Relaxed crystal structures

Ga2SbP (P-4m2), relaxed in r2SCAN:
{"group": "P-4m2", "cell": {"a": 4.09, "c": 5.808}, "sites": [["Ga", "2g", 0, 0.5, 0.2759], ["Sb", "1a", 0, 0, 0], ["P", "1c", 0.5, 0.5, 0.5]]}

GaAl3As4 (I-43m), relaxed in r2SCAN:
{"group": "I-43m", "cell": {"a": 11.351}, "sites": [["Ga", "8c", 0.125, 0.125, 0.125], ["Al", "24g", 0.3752, 0.3752, 0.1253], ["As", "2a", 0, 0, 0], ["As", "6b", 0, 0.5, 0.5], ["As", "24g", 0.2501, 0.2501, 0.0001]]}

In2AsP (P-4m2), relaxed in r2SCANh:
{"group": "P-4m2", "cell": {"a": 4.237, "c": 5.983}, "sites": [["In", "2g", 0, 0.5, 0.2578], ["As", "1a", 0, 0, 0], ["P", "1c", 0.5, 0.5, 0.5]]}
